Relaxed point defects in Si5As3H (P-3m1)

Each is one defect in a periodic cell, named by the atoms that it adds and removes. Nearby atoms may have rearranged, and its site needn't be the most stable one. Unless it was free, the lattice is the bulk crystal's, which may come from another functional.

As in place of one Si atom (As19H6Si29, charge -2, atomic moments summing to 0.3 μB), loosely relaxed in r2SCAN+rVV10:
54
Lattice="7.4435 0 -7.9583 -3.7217 6.4463 -7.9583 3.7217 6.4463 7.9583" pbc="T T T"
Si 3.716 6.509 -14.844
As 3.773 4.261 -10.157
As 1.924 7.48 -10.211
As 5.7 7.4 -10.047
Si 0.002 6.435 -9.235
Si 5.611 3.19 -9.053
Si 3.764 6.406 -9.091
Si 5.641 9.605 -9.128
Si -0.066 6.466 -6.895
Si 1.836 3.274 -6.804
Si 3.722 6.456 -6.767
Si 1.839 9.705 -6.845
Si 5.536 9.722 -6.814
Si 5.63 3.24 -6.719
Si 7.526 6.42 -6.548
Si -0.095 8.661 -6.134
Si 3.711 2.162 -5.997
Si 7.405 8.651 -5.948
As -1.886 5.418 -5.793
As 1.806 5.44 -5.791
As 3.688 8.629 -5.767
As 5.595 11.883 -5.81
As 7.482 2.138 -5.715
As 5.558 5.383 -5.645
H -0.257 8.688 -4.649
H 3.678 2.095 -4.509
H 7.366 8.782 -4.46
H 7.51 4.276 -3.491
H 3.756 10.629 -3.482
H -0.122 4.445 -3.419
As 1.876 0.892 -2.518
As 3.752 4.287 -2.317
As 9.294 7.537 -2.268
As 5.563 7.452 -2.191
As 0.029 10.671 -2.24
As 1.875 7.434 -2.139
Si 0.052 4.237 -1.952
Si 7.48 4.245 -2.001
Si 3.761 10.67 -1.99
Si 1.954 3.001 -1.392
Si 5.568 3.194 -1.222
Si 7.472 6.437 -1.196
Si 5.655 9.61 -1.168
Si 1.874 9.607 -1.145
Si 3.714 6.346 -1.043
Si 0.119 6.352 -0.953
As 1.837 3.473 0.941
Si 7.406 6.427 1.132
Si 1.874 9.689 1.184
Si 3.596 6.408 1.325
As 5.578 5.364 2.225
As 3.743 8.638 2.223
As 1.876 5.704 2.791
Si 3.756 6.429 6.68

As in place of one Si atom (As19H6Si29, charge -6, atomic moments summing to 0.4 μB), loosely relaxed in r2SCAN+rVV10:
54
Lattice="7.4435 0 -7.9583 -3.7217 6.4463 -7.9583 3.7217 6.4463 7.9583" pbc="T T T"
Si 3.774 7.005 -14.558
As 1.937 7.509 -10.582
As 3.734 4.255 -10.331
As 5.626 7.483 -10.335
Si 3.717 6.429 -9.324
Si 5.618 9.641 -9.266
Si 0.037 6.505 -9.102
Si 5.478 3.172 -8.901
Si 3.811 6.404 -6.97
Si 1.849 9.649 -7.034
Si 1.982 3.261 -6.853
Si 5.576 9.747 -6.928
Si -0.049 6.36 -6.78
Si 7.503 6.391 -6.702
Si 5.962 2.936 -6.556
Si -0.025 8.585 -6.165
Si 3.84 2.171 -5.972
As 3.733 8.587 -5.958
Si 7.422 8.616 -6.048
As 5.601 5.301 -5.768
As 1.948 5.4 -5.842
As 5.635 11.834 -5.807
As -1.918 5.442 -5.624
H 0.025 8.799 -4.684
H 7.33 8.675 -4.563
As 7.26 2.028 -4.497
H 3.627 2.179 -4.488
H 7.525 4.704 -3.516
H 3.696 10.744 -3.415
H -0.131 4.252 -3.341
As 1.823 0.927 -2.301
As 3.643 4.311 -2.278
As 0.027 10.767 -2.275
As 5.584 7.483 -2.175
Si 7.456 4.338 -2.077
As 1.837 7.484 -2.136
As 9.315 7.514 -2.126
Si 3.713 10.756 -1.921
Si -0.057 4.202 -1.849
Si 5.567 3.159 -1.415
Si 1.883 3.057 -1.221
Si 5.651 9.678 -1.217
Si -0.025 6.404 -1.078
Si 3.713 6.412 -1.108
Si 7.468 6.456 -1.089
Si 1.823 9.671 -1.145
As 1.503 2.719 1.088
Si 7.449 6.413 1.229
Si 3.662 6.459 1.229
Si 1.865 9.789 1.192
As 5.559 5.302 2.136
As 3.804 8.689 2.124
As 1.922 5.459 2.355
Si 3.746 6.441 6.963

As in place of one H atom (As19H5Si30, charge +2), relaxed in r2SCAN+rVV10:
54
Lattice="7.4435 0 -7.9583 -3.7217 6.4463 -7.9583 3.7217 6.4463 7.9583" pbc="T T T"
Si 3.721 6.417 -14.777
As 3.704 4.271 -10.256
As 1.826 7.516 -10.231
As 5.586 7.531 -10.033
Si 5.55 3.225 -9.167
Si 3.613 6.377 -9.164
Si -0.01 6.48 -9.147
Si 5.554 9.683 -8.991
Si 1.829 3.233 -6.835
Si 5.589 3.243 -6.835
Si -0.002 6.396 -6.807
Si 3.741 6.444 -6.821
Si 1.903 9.686 -6.786
Si 7.445 6.412 -6.725
Si 5.547 9.69 -6.666
Si -0.033 8.609 -6.068
Si 3.715 2.166 -6.007
Si 7.456 8.594 -5.927
As 7.43 2.142 -5.805
As 1.88 5.374 -5.777
As -1.86 5.387 -5.732
As 5.572 5.359 -5.731
As 3.702 8.561 -5.698
As 5.594 11.861 -5.698
H 3.712 2.205 -4.518
H 7.495 8.584 -4.44
As -0.06 8.604 -3.656
H 0.026 4.386 -3.5
H 3.624 10.767 -3.497
H 7.542 4.244 -3.449
As 1.865 1.081 -2.27
As 3.751 4.277 -2.251
As 5.607 7.493 -2.259
As 9.295 7.533 -2.26
As 1.882 7.493 -2.173
As -0.027 10.713 -2.095
Si -0.003 4.292 -2.013
Si 7.44 4.296 -1.962
Si 3.72 10.75 -2.006
Si 1.895 3.224 -1.209
Si 5.564 3.183 -1.172
Si 3.824 6.387 -1.177
Si 7.467 6.475 -1.164
Si 5.605 9.642 -1.215
Si 0.034 6.422 -1.097
Si 1.891 9.651 -1.112
Si 1.798 3.266 1.122
Si 7.448 6.428 1.172
Si 3.711 6.456 1.154
Si 1.895 9.676 1.22
As 1.887 5.371 2.24
As 5.58 5.381 2.202
As 3.752 8.594 2.232
Si 3.722 6.551 6.755

As in place of one H atom (As19H5Si30, charge -2), loosely relaxed in r2SCAN+rVV10:
54
Lattice="7.4435 0 -7.9583 -3.7217 6.4463 -7.9583 3.7217 6.4463 7.9583" pbc="T T T"
Si 3.735 6.508 -14.686
As 5.552 7.512 -10.313
As 1.891 7.501 -10.166
As 3.716 4.294 -10.092
Si 0.005 6.433 -9.212
Si 5.615 9.662 -9.22
Si 5.566 3.214 -9.049
Si 3.736 6.455 -9.029
Si -0.002 6.387 -6.885
Si 7.449 6.412 -6.899
Si 1.908 9.698 -6.868
Si 5.555 9.684 -6.881
Si 1.819 3.249 -6.727
Si 5.625 3.242 -6.715
Si 3.668 6.425 -6.722
Si 0.001 8.592 -6.203
Si 7.448 8.593 -6.095
Si 3.722 2.153 -5.936
As -1.832 5.368 -5.766
As 3.724 8.619 -5.755
As 5.607 5.415 -5.726
As 5.615 11.797 -5.728
As 7.498 2.205 -5.636
As 1.797 5.389 -5.644
H 7.446 8.581 -4.602
H 3.712 2.154 -4.445
As 0.005 8.61 -3.965
H -0.208 4.23 -3.517
H 7.487 4.472 -3.508
H 3.853 10.594 -3.52
As 1.877 7.507 -2.372
As -0.007 10.778 -2.341
As 1.822 1.048 -2.221
As 3.717 4.335 -2.214
As 5.58 7.513 -2.131
As 9.307 7.521 -2.123
Si -0.052 4.285 -2.039
Si 7.458 4.341 -2.027
Si 3.751 10.705 -2.041
Si 1.847 3.221 -1.25
Si 0.002 6.479 -1.282
Si 1.836 9.651 -1.27
Si 5.589 3.239 -1.233
Si 3.706 6.456 -1.074
Si 7.444 6.472 -1.094
Si 5.608 9.661 -1.104
Si 1.808 3.249 1.081
Si 1.883 9.686 1.066
Si 3.765 6.408 1.226
Si 7.437 6.4 1.239
As 1.849 5.363 2.195
As 3.689 8.592 2.228
As 5.606 5.309 2.325
Si 3.728 6.44 6.894

As in place of one H atom (As19H5Si30, charge -1, atomic moments summing to 0.4 μB), relaxed in r2SCAN+rVV10:
54
Lattice="7.4435 0 -7.9583 -3.7217 6.4463 -7.9583 3.7217 6.4463 7.9583" pbc="T T T"
Si 3.709 6.479 -14.688
As 5.606 7.541 -10.302
As 1.884 7.493 -10.209
As 3.716 4.294 -10.15
Si 0.015 6.45 -9.184
Si 5.602 9.654 -9.156
Si 5.556 3.227 -9.083
Si 3.75 6.459 -9.094
Si -0.024 6.372 -6.857
Si 1.884 9.674 -6.914
Si 1.808 3.235 -6.766
Si 3.671 6.423 -6.772
Si 7.408 6.399 -6.844
Si 5.516 9.652 -6.827
Si 5.594 3.234 -6.748
Si -0.019 8.584 -6.198
Si 3.7 2.135 -5.972
Si 7.418 8.578 -6.037
As 7.453 2.187 -5.67
As -1.862 5.369 -5.736
As 1.811 5.372 -5.694
As 5.561 5.386 -5.715
As 3.67 8.589 -5.748
As 5.575 11.792 -5.743
H 3.69 2.127 -4.481
H 7.414 8.561 -4.545
As 0.33 8.818 -3.962
H -0.158 4.277 -3.506
H 7.582 4.433 -3.528
H 3.761 10.655 -3.51
As 3.724 4.317 -2.252
As 1.841 1.055 -2.229
As 1.906 7.488 -2.206
As 5.592 7.516 -2.183
As 9.315 7.541 -2.172
As -0.014 10.818 -2.167
Si -0.038 4.297 -2.022
Si 7.482 4.331 -2.048
Si 3.733 10.722 -2.023
Si 5.605 3.226 -1.28
Si 1.866 3.225 -1.243
Si -0.011 6.473 -1.217
Si 1.85 9.663 -1.183
Si 3.774 6.414 -1.104
Si 7.46 6.471 -1.141
Si 5.609 9.665 -1.145
Si 1.785 3.231 1.089
Si 1.867 9.672 1.148
Si 3.74 6.404 1.203
Si 7.415 6.393 1.188
As 1.836 5.352 2.181
As 3.702 8.575 2.229
As 5.587 5.293 2.262
Si 3.724 6.517 6.882

H in place of one Si atom (As18H7Si29, charge +1), loosely relaxed in r2SCAN+rVV10:
54
Lattice="7.4435 0 -7.9583 -3.7217 6.4463 -7.9583 3.7217 6.4463 7.9583" pbc="T T T"
Si 3.752 6.476 -14.704
As 1.841 7.484 -10.187
As 5.56 7.536 -10.165
As 3.707 4.289 -10.145
Si 5.542 3.206 -9.067
Si 3.721 6.446 -9.109
Si -0.004 6.479 -9.071
Si 5.577 9.649 -9.064
Si 2.062 9.812 -6.871
Si 1.857 3.214 -6.756
Si 3.718 6.427 -6.778
Si 7.422 6.472 -6.784
Si 5.643 3.24 -6.735
Si 0.085 6.389 -6.736
Si 5.561 9.725 -6.729
H 0.259 7.758 -6.175
Si 3.746 2.143 -5.925
Si 7.437 8.63 -5.921
As 7.526 2.179 -5.697
As 1.911 5.327 -5.681
As -1.832 5.426 -5.675
As 5.597 5.408 -5.706
As 3.668 8.588 -5.697
As 5.59 11.849 -5.669
H 3.719 2.127 -4.437
H 7.437 8.58 -4.433
H 7.33 4.22 -3.379
H -0.083 4.307 -3.443
H 3.702 10.751 -3.41
As 3.679 4.323 -2.254
As 1.845 1.061 -2.168
As 1.824 7.548 -2.211
As 5.559 7.527 -2.199
As 9.284 7.513 -2.171
As -0.04 10.742 -2.172
Si -0.043 4.301 -1.954
Si 7.397 4.282 -1.886
Si 3.696 10.745 -1.917
Si 1.862 3.229 -1.172
Si 5.447 3.163 -1.19
Si -0.018 6.486 -1.156
Si 3.691 6.468 -1.166
Si 7.408 6.477 -1.129
Si 1.809 9.669 -1.109
Si 5.596 9.66 -1.13
Si 1.845 3.368 1.159
Si 7.467 6.426 1.204
Si 3.676 6.477 1.167
Si 1.886 9.726 1.226
H 3.157 2.87 1.652
As 5.531 5.374 2.25
As 1.823 5.455 2.262
As 3.737 8.6 2.26
Si 3.702 6.446 6.842

H in place of one Si atom (As18H7Si29, charge -1), loosely relaxed in r2SCAN+rVV10:
54
Lattice="7.4435 0 -7.9583 -3.7217 6.4463 -7.9583 3.7217 6.4463 7.9583" pbc="T T T"
As 3.737 4.226 -10.176
As 5.575 7.413 -10.25
As 1.855 7.481 -10.23
Si 3.715 6.397 -9.15
Si 5.591 9.548 -9.192
Si 0.007 6.464 -9.131
Si 5.557 3.146 -9.049
Si 5.543 9.661 -6.873
H 7.468 1.203 -6.806
Si 1.849 3.219 -6.815
Si -0.009 6.387 -6.815
Si 7.447 6.433 -6.798
Si 3.699 6.463 -6.813
Si 1.876 9.672 -6.817
Si 5.585 3.304 -6.72
As 5.831 11.934 -6.31
As -2.105 5.46 -6.25
Si 3.723 2.107 -6
Si 0.006 8.579 -5.979
Si 7.457 8.62 -6.04
As 3.716 8.613 -5.753
As 7.454 2.256 -5.682
As 1.866 5.353 -5.744
As 5.561 5.451 -5.712
H 3.635 2.032 -4.512
H 0.078 8.586 -4.487
H 7.468 8.628 -4.545
H 7.403 4.222 -3.505
H 3.768 10.759 -3.494
H -0.02 4.195 -3.418
As 1.856 7.421 -2.285
As 5.545 7.496 -2.297
As 3.683 4.22 -2.203
Si 7.437 4.257 -2.013
Si 3.715 10.724 -2.001
As -0.007 10.792 -2.036
As 1.655 0.923 -1.867
Si -0.013 4.224 -1.924
As 9.493 7.378 -1.917
Si 5.56 3.164 -1.192
Si -0.002 6.418 -1.181
Si 3.724 6.403 -1.19
Si 7.425 6.465 -1.248
Si 1.853 9.556 -1.226
Si 5.594 9.62 -1.194
Si 1.869 3.151 -1.079
Si -0.01 12.56 -0.353
Si 7.442 6.388 1.064
Si 3.748 6.474 1.148
Si 1.921 9.655 1.093
Si 1.862 3.323 1.247
As 5.612 5.369 2.192
As 3.744 8.607 2.227
As 1.898 5.463 2.259

H in place of one Si atom (As18H7Si29, charge -3), loosely relaxed in r2SCAN+rVV10:
54
Lattice="7.4435 0 -7.9583 -3.7217 6.4463 -7.9583 3.7217 6.4463 7.9583" pbc="T T T"
H 3.72 6.428 -15.619
As 3.722 4.283 -10.2
As 1.845 7.501 -10.192
As 5.576 7.519 -10.188
Si 5.548 3.207 -9.061
Si 3.721 6.437 -9.148
Si 5.608 9.643 -9.055
Si 0.013 6.475 -9.044
Si 1.867 3.219 -6.786
Si 3.714 6.435 -6.824
Si 7.445 6.454 -6.787
Si 1.856 9.663 -6.792
Si 5.682 3.21 -6.731
Si -0.048 6.362 -6.708
Si 5.532 9.759 -6.72
Si 3.758 2.127 -5.994
Si -0.025 8.583 -5.985
Si 7.445 8.638 -5.989
As 7.449 2.027 -5.84
As -1.954 5.436 -5.824
As 1.903 5.36 -5.752
As 5.575 5.397 -5.775
As 3.707 8.57 -5.771
As 5.676 11.876 -5.822
H 3.699 2.162 -4.505
H 0.045 8.629 -4.495
H 7.443 8.556 -4.5
H -0.003 4.265 -3.424
H 7.468 4.279 -3.43
H 3.704 10.768 -3.418
As 1.882 1.077 -2.173
As 3.706 4.286 -2.22
As 1.854 7.521 -2.214
As 5.579 7.507 -2.211
As 9.282 7.519 -2.182
As -0.01 10.714 -2.189
Si -0.004 4.269 -1.933
Si 7.453 4.29 -1.939
Si 3.703 10.748 -1.928
Si 5.559 3.199 -1.164
Si 3.718 6.44 -1.169
Si -0.004 6.465 -1.161
Si 5.609 9.659 -1.161
Si 1.893 3.209 -1.09
Si 7.439 6.466 -1.101
Si 1.831 9.653 -1.095
Si 1.762 3.222 1.246
Si 3.711 6.442 1.152
Si 7.491 6.355 1.235
Si 1.905 9.763 1.237
As 1.868 5.412 2.211
As 5.557 5.365 2.194
As 3.743 8.575 2.194
Si 3.727 6.441 6.799

H in place of one Si atom (As18H7Si29, charge -2, atomic moments summing to 0.4 μB), relaxed in r2SCAN+rVV10:
54
Lattice="7.4435 0 -7.9583 -3.7217 6.4463 -7.9583 3.7217 6.4463 7.9583" pbc="T T T"
As 3.721 4.318 -10.236
As 1.913 7.544 -10.232
As 5.607 7.543 -10.18
Si 5.539 3.211 -9.143
Si 0.078 6.504 -9.13
Si 3.748 6.454 -9.147
Si 5.661 9.672 -9.076
H 6.432 12.314 -7.052
Si 1.868 3.226 -6.81
Si 5.645 3.251 -6.83
Si 0.029 6.403 -6.813
Si 3.716 6.427 -6.809
Si 7.456 6.448 -6.811
Si 1.873 9.678 -6.804
Si 5.521 9.646 -6.749
As 7.482 1.934 -6.194
As -2.032 5.504 -6.203
Si 3.761 2.147 -6.007
Si -0.017 8.598 -6.022
Si 7.485 8.626 -6.004
As 5.604 5.393 -5.756
As 5.538 11.803 -5.773
As 1.882 5.354 -5.736
As 3.688 8.553 -5.728
H 3.727 2.169 -4.514
H -0.012 8.642 -4.53
H 7.551 8.576 -4.514
H -0.036 4.321 -3.481
H 3.771 10.767 -3.47
H 7.513 4.272 -3.439
As 3.773 4.321 -2.27
As 1.874 7.495 -2.28
As 5.618 7.526 -2.222
As 1.775 1.01 -1.954
Si -0.002 4.284 -1.987
Si 3.727 10.756 -1.977
Si 7.494 4.307 -1.945
As 9.493 7.444 -1.934
As 0.026 10.935 -1.936
Si 5.595 3.224 -1.183
Si 1.94 3.252 -1.193
Si 0.022 6.467 -1.191
Si 3.742 6.46 -1.191
Si 1.839 9.633 -1.206
Si 5.625 9.675 -1.19
Si 7.492 6.494 -1.141
Si 0.215 0.112 -0.276
Si 1.831 3.276 1.125
Si 3.703 6.444 1.147
Si 1.929 9.705 1.108
Si 7.382 6.389 1.185
As 1.86 5.396 2.224
As 5.528 5.362 2.236
As 3.749 8.598 2.201

H in place of one As atom (As17H7Si30, charge +2), loosely relaxed in r2SCAN+rVV10:
54
Lattice="7.4435 0 -7.9583 -3.7217 6.4463 -7.9583 3.7217 6.4463 7.9583" pbc="T T T"
Si 3.695 6.433 -14.731
As 3.727 4.178 -10.289
As 5.608 7.553 -10.341
As 1.925 7.478 -9.339
Si 5.606 3.138 -9.233
Si 4.028 6.245 -9.2
Si 5.608 9.652 -9.153
Si -0.136 6.391 -8.934
Si 3.077 6.831 -7.201
Si 7.674 6.497 -7.051
Si 5.701 3.275 -6.899
Si 1.846 3.27 -6.79
Si 5.517 9.697 -6.815
Si -0.131 6.398 -6.601
Si 1.857 9.852 -6.608
H 5.953 4.747 -6.54
Si 3.785 2.297 -5.968
Si 7.389 8.553 -6.036
Si -0.017 8.643 -5.913
As 1.853 5.418 -5.754
As 3.691 8.602 -5.753
As 7.43 2.146 -5.734
As 5.562 11.828 -5.724
As -1.989 5.339 -5.585
H 7.424 8.368 -4.56
H 3.866 2.324 -4.476
H -0.075 8.686 -4.425
H 0.128 4.158 -3.6
H 7.304 4.342 -3.438
H 3.701 10.834 -3.426
As 9.314 7.428 -2.25
As 1.891 1.042 -2.216
As 3.745 4.285 -2.206
As 5.595 7.487 -2.221
As 0.007 10.73 -2.232
Si 0.043 4.199 -2.115
As 1.913 7.522 -2.132
Si 7.436 4.312 -1.95
Si 3.73 10.73 -1.94
Si -0.028 6.393 -1.384
Si 1.909 3.187 -1.166
Si 5.616 9.624 -1.168
Si 3.766 6.421 -1.122
Si 7.455 6.483 -1.112
Si 1.826 9.674 -1.13
Si 5.563 3.376 -0.983
Si 1.823 3.22 1.162
Si 3.755 6.493 1.214
Si 7.448 6.52 1.229
Si 1.868 9.706 1.205
As 1.818 5.38 2.181
As 3.719 8.636 2.24
As 5.584 5.544 2.397
Si 3.739 6.423 6.806

H in place of one As atom (As17H7Si30, charge -2), relaxed in r2SCAN+rVV10:
54
Lattice="7.4435 0 -7.9583 -3.7217 6.4463 -7.9583 3.7217 6.4463 7.9583" pbc="T T T"
Si 3.714 6.452 -14.777
As 3.7 4.281 -10.191
As 1.877 7.477 -10.171
As 5.543 7.446 -10.119
Si -0.021 6.452 -9.169
Si 5.502 3.161 -9.055
Si 5.586 9.613 -9.117
Si 3.702 6.384 -8.991
Si 1.863 3.213 -6.794
Si 5.603 3.589 -6.76
Si 0.019 6.407 -6.845
Si 5.552 9.639 -6.782
Si 1.919 9.662 -6.787
Si 3.963 6.187 -6.661
Si 7.374 6.365 -6.639
H 5.95 6.206 -6.063
Si 3.837 2.232 -6.04
Si 0.018 8.575 -6.013
Si 7.499 8.608 -6.002
As 7.374 2.157 -5.816
As -1.838 5.401 -5.794
As 1.859 5.359 -5.784
As 3.735 8.505 -5.783
As 5.593 11.803 -5.769
H 3.748 2.167 -4.548
H 0.016 8.519 -4.523
H 7.507 8.728 -4.513
H 7.393 4.283 -3.463
H 3.738 10.687 -3.492
H -0.015 4.346 -3.412
As 9.273 7.492 -2.256
As 1.822 1.062 -2.238
As 3.695 4.276 -2.226
As 1.785 7.447 -2.15
As 5.541 7.481 -2.215
As -0.028 10.699 -2.234
Si 7.411 4.259 -1.966
Si 3.708 10.704 -2.003
Si -0.067 4.265 -1.924
Si 1.856 3.2 -1.155
Si 5.531 3.175 -1.156
Si 7.432 6.445 -1.171
Si 1.828 9.627 -1.182
Si 5.601 9.638 -1.173
Si 3.693 6.414 -1.138
Si -0.071 6.419 -1.029
Si 1.911 9.7 1.141
Si 1.823 3.192 1.183
Si 3.701 6.414 1.186
Si 7.474 6.472 1.162
As 5.61 5.382 2.187
As 3.734 8.583 2.197
As 1.875 5.331 2.251
Si 3.69 6.415 6.772

H in place of one As atom (As17H7Si30, charge +1, atomic moments summing to 0.4 μB), relaxed in r2SCAN+rVV10:
54
Lattice="7.4435 0 -7.9583 -3.7217 6.4463 -7.9583 3.7217 6.4463 7.9583" pbc="T T T"
Si 3.696 6.433 -14.737
As 3.753 4.185 -10.278
As 5.674 7.534 -10.31
As 1.951 7.476 -9.343
Si 5.625 3.143 -9.21
Si 4.069 6.249 -9.187
Si 5.622 9.65 -9.164
Si -0.119 6.401 -8.94
Si 3.09 6.83 -7.202
Si 5.662 3.226 -6.876
Si 7.462 6.423 -6.91
Si 1.834 3.256 -6.802
Si 5.543 9.7 -6.827
Si -0.126 6.399 -6.609
Si 1.854 9.836 -6.624
H 5.88 4.688 -6.506
Si 3.754 2.244 -5.979
Si 7.399 8.553 -6.024
Si -0.022 8.641 -5.919
As 1.86 5.41 -5.768
As 3.704 8.613 -5.773
As 7.434 2.136 -5.735
As 5.554 11.83 -5.741
As -1.987 5.323 -5.621
H 3.819 2.257 -4.486
H 7.385 8.484 -4.537
H -0.068 8.686 -4.432
H 0.121 4.216 -3.545
H 7.304 4.327 -3.451
H 3.712 10.846 -3.425
As 9.338 7.443 -2.261
As 1.944 7.532 -2.262
As 1.9 1.06 -2.206
As 3.747 4.292 -2.201
As 5.609 7.494 -2.233
As 0.028 10.733 -2.232
Si 0.051 4.265 -2.057
Si 7.449 4.308 -1.965
Si 3.737 10.738 -1.939
Si 0.072 6.458 -1.272
Si 1.85 9.643 -1.151
Si 5.63 9.632 -1.179
Si 1.907 3.204 -1.147
Si 3.758 6.454 -1.148
Si 7.471 6.483 -1.139
Si 5.572 3.376 -0.995
Si 1.819 3.247 1.183
Si 3.701 6.482 1.187
Si 7.43 6.488 1.201
Si 1.851 9.677 1.187
As 1.812 5.4 2.206
As 3.716 8.631 2.228
As 5.561 5.536 2.345
Si 3.752 6.423 6.804

H in place of one As atom (As17H7Si30, charge -1, atomic moments summing to 0.5 μB), loosely relaxed in r2SCAN+rVV10:
54
Lattice="7.4435 0 -7.9583 -3.7217 6.4463 -7.9583 3.7217 6.4463 7.9583" pbc="T T T"
Si 3.69 6.502 -14.735
As 3.68 4.285 -10.261
As 1.854 7.505 -10.195
As 5.564 7.482 -10.135
Si -0.014 6.465 -9.152
Si 5.472 3.233 -9.07
Si 3.69 6.392 -9.098
Si 5.587 9.636 -9.107
Si 1.8 3.208 -6.825
Si 5.402 3.572 -6.759
Si 3.879 6.124 -6.788
Si 0.017 6.412 -6.823
Si 1.911 9.623 -6.774
Si 5.527 9.644 -6.773
Si 7.585 6.452 -6.702
H 6.487 5.657 -6.107
Si 3.708 2.178 -6.008
Si -0.01 8.578 -5.988
Si 7.457 8.635 -5.956
As 7.31 2.272 -5.802
As 1.854 5.332 -5.774
As -1.853 5.417 -5.763
As 3.749 8.422 -5.786
As 5.58 11.809 -5.738
H 3.636 2.141 -4.519
H -0.013 8.529 -4.498
H 7.476 8.69 -4.469
H 7.391 4.278 -3.455
H 3.665 10.709 -3.484
H -0.043 4.325 -3.4
As 1.823 1.072 -2.211
As 3.701 4.281 -2.222
As 1.826 7.491 -2.186
As 5.563 7.485 -2.244
As 9.285 7.537 -2.201
As -0.034 10.741 -2.208
Si 7.414 4.274 -1.96
Si 3.689 10.722 -1.995
Si -0.055 4.285 -1.91
Si 3.719 6.431 -1.163
Si 7.437 6.461 -1.169
Si 1.813 9.649 -1.161
Si 5.591 9.643 -1.21
Si 1.863 3.212 -1.145
Si 5.534 3.186 -1.145
Si -0.019 6.46 -1.083
Si 1.813 3.229 1.19
Si 3.776 6.427 1.16
Si 7.465 6.436 1.161
Si 1.873 9.711 1.164
As 5.637 5.356 2.204
As 3.711 8.586 2.2
As 1.98 5.365 2.255
Si 3.696 6.449 6.817

As in place of one Si atom (As49H16Si79, charge +1), loosely relaxed in r2SCAN+rVV10:
144
Lattice="-7.4435 -12.8925 0 -14.887 0 0 0 0 -15.9167" pbc="T T T"
Si -16.648 -9.615 -14.797
Si -5.681 -9.607 -14.794
Si -3.719 -6.432 -14.769
Si -5.551 -3.208 -14.753
Si -1.884 -3.208 -14.751
Si -11.157 -0.121 -14.801
Si -7.428 -0.008 -14.773
Si -3.719 -0.031 -14.752
Si -0.007 -0.005 -14.771
Si -13.044 -9.651 -14.741
Si -9.284 -9.649 -14.74
Si -14.879 -6.473 -14.741
Si -7.452 -6.471 -14.743
Si -11.165 -6.448 -14.736
Si -12.997 -3.219 -14.742
Si -9.329 -3.218 -14.746
As -18.609 -10.75 -14.053
Si -11.162 -10.753 -13.927
Si -14.891 -4.293 -13.927
Si -7.431 -4.291 -13.929
As -14.889 -10.761 -13.683
As -7.437 -10.757 -13.68
As -16.761 -7.519 -13.682
As -13.025 -7.522 -13.673
As -9.304 -7.519 -13.669
As -5.567 -7.512 -13.681
As -11.161 -4.299 -13.672
As -3.717 -4.299 -13.683
As -13.031 -1.065 -13.683
As -9.287 -1.066 -13.683
As -5.581 -1.074 -13.683
As -1.854 -1.073 -13.686
H -18.603 -10.755 -12.541
H -11.163 -10.747 -12.437
H -14.885 -4.294 -12.437
H -7.441 -4.292 -12.439
H -14.895 -8.602 -11.42
H -7.44 -8.602 -11.419
H -3.723 -2.151 -11.424
H -11.165 -2.145 -11.418
As -20.466 -11.816 -10.168
As -16.756 -11.817 -10.173
As -13.031 -11.819 -10.177
As -9.302 -11.82 -10.181
As -18.611 -8.606 -10.172
As -11.168 -8.595 -10.174
As -16.75 -5.377 -10.178
As -13.026 -5.376 -10.175
As -9.308 -5.375 -10.172
As -5.584 -5.379 -10.181
As -14.887 -2.149 -10.18
As -7.449 -2.149 -10.18
Si -14.89 -8.598 -9.928
Si -7.446 -8.598 -9.927
Si -11.168 -2.151 -9.926
Si -3.724 -2.152 -9.933
Si -18.61 -12.87 -9.109
Si -11.166 -12.868 -9.124
Si -20.45 -9.684 -9.109
Si -16.771 -9.685 -9.11
Si -13.005 -9.685 -9.117
Si -9.329 -9.686 -9.118
Si -3.723 -6.45 -9.124
Si -14.889 -6.423 -9.118
Si -11.166 -6.449 -9.115
Si -7.444 -6.423 -9.117
Si -16.726 -3.239 -9.124
Si -13.051 -3.239 -9.118
Si -9.283 -3.238 -9.117
Si -5.608 -3.24 -9.125
Si -7.446 -0.003 -9.123
Si 0 -0.002 -9.123
Si -16.721 -9.657 -6.776
Si -13.046 -9.658 -6.784
Si -9.279 -9.656 -6.784
Si -5.604 -9.657 -6.778
Si -14.885 -6.474 -6.784
Si -7.442 -6.474 -6.784
Si -18.607 -6.45 -6.795
Si -11.164 -6.448 -6.788
Si -13 -3.212 -6.784
Si -9.325 -3.213 -6.784
Si -5.558 -3.211 -6.79
Si -1.88 -3.213 -6.791
Si -14.884 -0.001 -6.794
Si -11.163 -0.029 -6.777
Si -7.443 -0.001 -6.794
Si -3.72 -0.026 -6.791
Si -18.605 -10.745 -5.971
Si -11.162 -10.745 -5.976
Si -14.883 -4.298 -5.976
Si -7.439 -4.298 -5.976
As -14.882 -10.751 -5.727
As -7.442 -10.751 -5.728
As -16.75 -7.517 -5.727
As -13.021 -7.521 -5.73
As -9.305 -7.52 -5.727
As -5.577 -7.518 -5.73
As -11.162 -4.303 -5.728
As -3.718 -4.302 -5.736
As -13.029 -1.074 -5.727
As -9.296 -1.076 -5.73
As -5.583 -1.073 -5.735
As -1.856 -1.075 -5.738
H -18.607 -10.744 -4.48
H -11.163 -10.745 -4.484
H -14.885 -4.297 -4.484
H -7.439 -4.298 -4.484
H -14.879 -8.59 -3.469
H -7.457 -8.592 -3.47
H -11.17 -2.173 -3.474
H -3.723 -2.15 -3.47
As -16.736 -11.827 -2.251
As -20.48 -11.823 -2.241
As -13.025 -11.815 -2.225
As -9.308 -11.814 -2.228
As -18.612 -8.581 -2.246
As -11.169 -8.589 -2.215
As -16.744 -5.372 -2.223
As -13.022 -5.378 -2.219
As -9.314 -5.377 -2.216
As -5.59 -5.375 -2.229
As -14.885 -2.153 -2.228
As -7.448 -2.156 -2.232
Si -14.878 -8.59 -1.979
Si -7.46 -8.589 -1.98
Si -11.169 -2.168 -1.984
Si -3.724 -2.151 -1.98
Si -18.607 -12.868 -1.215
Si -11.165 -12.868 -1.168
Si -20.447 -9.682 -1.209
Si -16.777 -9.687 -1.213
Si -13.002 -9.684 -1.158
Si -9.334 -9.685 -1.158
Si -14.886 -6.418 -1.158
Si -7.448 -6.418 -1.16
Si -3.723 -6.436 -1.178
Si -16.726 -3.235 -1.166
Si -13.053 -3.243 -1.16
Si -9.281 -3.241 -1.163
Si -5.607 -3.237 -1.17
Si -7.436 -0.008 -1.182
Si -0.009 -0.005 -1.179
Si -11.168 -6.448 -1.145
